Relaxed crystal structures

Fe8Ti3O16 (I-42d), relaxed in r2SCAN+U:
{"group": "I-42d", "cell": {"a": 8.488, "c": 17.125}, "sites": [["Ti", "4b", 0, 0, 0.5], ["Ti", "8d", 0.2454, 0.25, 0.125], ["Fe", "16e", 0.1232, 0.1272, 0.3113], ["Fe", "16e", 0.1258, 0.8659, 0.1835], ["O", "16e", 0.1423, 0.1458, 0.9293], ["O", "16e", 0.1178, 0.1288, 0.4379], ["O", "16e", 0.3769, 0.365, 0.1901], ["O", "16e", 0.1186, 0.1172, 0.1847]]}

MgFe8Ga2TiO16 (I-42d), relaxed in r2SCAN+U:
{"group": "I-42d", "cell": {"a": 8.445, "c": 16.991}, "sites": [["Mg", "4a", 0, 0, 0], ["Ti", "4b", 0, 0, 0.5], ["Ga", "8d", 0.2472, 0.25, 0.125], ["Fe", "16e", 0.1224, 0.1219, 0.3114], ["Fe", "16e", 0.1246, 0.8709, 0.1869], ["O", "16e", 0.137, 0.1358, 0.9324], ["O", "16e", 0.1192, 0.1305, 0.4375], ["O", "16e", 0.3762, 0.3685, 0.1925], ["O", "16e", 0.1159, 0.1162, 0.1846]]}

Fe9Ti3O16 (C2), relaxed in r2SCAN+U:
{"group": "I2", "cell": {"a": 8.518, "b": 8.51, "c": 17.037, "beta": 89.93}, "sites": [["Fe", "4c", 0.7492, 0, 0.6255], ["Ti", "4c", 0.7524, -0.0036, 0.1252], ["Ti", "4c", 0.0007, 0.2444, 0.7501], ["Ti", "2b", 0, 0.7422, 0.5], ["Ti", "2a", 0, 0.7498, 0], ["Fe", "4c", 0.8765, 0.1278, 0.937], ["Fe", "4c", 0.6261, 0.8671, 0.9378], ["Fe", "4c", 0.878, 0.8684, 0.3129], ["Fe", "4c", 0.6239, 0.1211, 0.3127], ["Fe", "4c", 0.8723, 0.8718, 0.81], ["Fe", "4c", 0.6252, 0.1217, 0.813], ["Fe", "4c", 0.6251, 0.8728, 0.4389], ["Fe", "4c", 0.8762, 0.1198, 0.4387], ["O", "4c", 0.8825, 0.1288, 0.5646], ["O", "4c", 0.6278, 0.8695, 0.5599], ["O", "4c", 0.8727, 0.873, 0.6935], ["O", "4c", 0.6186, 0.134, 0.6902], ["O", "4c", 0.8752, 0.1184, 0.0623], ["O", "4c", 0.6275, 0.8746, 0.0636], ["O", "4c", 0.8834, 0.8741, 0.1878], ["O", "4c", 0.6268, 0.1231, 0.1863], ["O", "4c", 0.1207, 0.368, 0.8143], ["O", "4c", 0.3689, 0.6204, 0.8103], ["O", "4c", 0.1246, 0.6163, 0.4351], ["O", "4c", 0.38, 0.3738, 0.4329], ["O", "4c", 0.8782, 0.1132, 0.8107], ["O", "4c", 0.631, 0.8688, 0.8103], ["O", "4c", 0.8791, 0.8667, 0.4379], ["O", "4c", 0.6294, 0.1271, 0.44]]}

Fe11Ti4O20 (C2/c), relaxed in r2SCAN+U:
{"group": "I2/a", "cell": {"a": 13.447, "b": 8.519, "c": 13.502, "beta": 90.32}, "sites": [["Fe", "4e", 0.25, 0.1242, 0], ["Fe", "4a", 0, 0, 0], ["Fe", "4d", 0.25, 0.25, 0.75], ["Fe", "8f", 0.6018, -0.0021, 0.1997], ["Fe", "8f", 0.5522, 0.7521, 0.8516], ["Fe", "8f", 0.7999, 0.5002, 0.1013], ["Fe", "8f", 0.65, 0.2488, 0.0494], ["Ti", "8f", 0.949, 0.8736, 0.4002], ["Ti", "8f", 0.352, 0.8725, 0.1996], ["O", "8f", 0.857, 0.0041, 0.9533], ["O", "8f", 0.8012, 0.7504, 0.1055], ["O", "8f", 0.9017, 0.7472, 0.3012], ["O", "8f", 0.9977, 0.7422, 0.4983], ["O", "8f", 0.8495, 1.0019, 0.4476], ["O", "8f", 0.0504, 0.9965, 0.3529], ["O", "8f", 0.4513, 0.9965, 0.1454], ["O", "8f", 0.2531, 0.994, 0.2494], ["O", "8f", 0.3009, 0.7512, 0.1005], ["O", "8f", 0.404, 0.7467, 0.3005]]}

Fe2TiO4 (P2/c), relaxed in r2SCAN+U:
{"group": "P2/c", "cell": {"a": 5.208, "b": 6.117, "c": 5.213, "beta": 109.37}, "sites": [["Fe", "2e", 0, 0.1295, 0.25], ["Fe", "2e", 0, 0.5971, 0.25], ["Ti", "2f", 0.5, 0.8523, 0.25], ["O", "4g", 0.2762, 0.9028, 0.4858], ["O", "4g", 0.2359, 0.3464, 0.5333]]}

Fe11Ti4O20 (C2/c), relaxed in r2SCAN+U:
{"group": "I2/a", "cell": {"a": 13.292, "b": 8.788, "c": 13.323, "beta": 89.48}, "sites": [["Fe", "4e", 0.25, 0.1355, 0], ["Fe", "4a", 0, 0, 0], ["Fe", "4d", 0.25, 0.25, 0.75], ["Ti", "8f", 0.5967, 0.0028, 0.2004], ["Fe", "8f", 0.5496, 0.7533, 0.8499], ["Ti", "8f", 0.7995, 0.5, 0.1009], ["Fe", "8f", 0.6503, 0.2474, 0.0509], ["Fe", "8f", 0.9503, 0.8626, 0.4025], ["Fe", "8f", 0.3479, 0.8658, 0.1986], ["O", "8f", 0.8538, -0.0064, 0.9444], ["O", "8f", 0.7997, 0.7309, 0.0976], ["O", "8f", 0.897, 0.725, 0.2925], ["O", "8f", 0.0056, 0.7263, 0.5067], ["O", "8f", 0.8393, 0.0003, 0.4549], ["O", "8f", 0.0619, 0.0035, 0.3467], ["O", "8f", 0.4611, -0.001, 0.1486], ["O", "8f", 0.2396, 0.0057, 0.2571], ["O", "8f", 0.2942, 0.719, 0.0982], ["O", "8f", 0.3984, 0.7176, 0.2986]]}

Fe11Ti4O20 (C2/c), relaxed in r2SCAN+U:
{"group": "I2/a", "cell": {"a": 13.304, "b": 8.553, "c": 13.679, "beta": 91.5}, "sites": [["Fe", "4e", 0.25, 0.1269, 0], ["Fe", "4a", 0, 0, 0], ["Fe", "4d", 0.25, 0.25, 0.75], ["Fe", "8f", 0.6014, -0.0045, 0.1984], ["Ti", "8f", 0.5469, 0.7566, 0.846], ["Ti", "8f", 0.7997, 0.4982, 0.1009], ["Fe", "8f", 0.6516, 0.2473, 0.0502], ["Fe", "8f", 0.9523, 0.8696, 0.4029], ["Fe", "8f", 0.348, 0.8757, 0.2019], ["O", "8f", 0.8538, -0.0048, 0.9491], ["O", "8f", 0.807, 0.7413, 0.1016], ["O", "8f", 0.9088, 0.7445, 0.2851], ["O", "8f", 0.0027, 0.7366, 0.5128], ["O", "8f", 0.8364, -0.006, 0.4592], ["O", "8f", 0.0587, 0.0234, 0.3557], ["O", "8f", 0.4492, 0.0183, 0.1398], ["O", "8f", 0.2486, 0.0147, 0.2673], ["O", "8f", 0.2985, 0.724, 0.099], ["O", "8f", 0.4081, 0.7349, 0.3052]]}
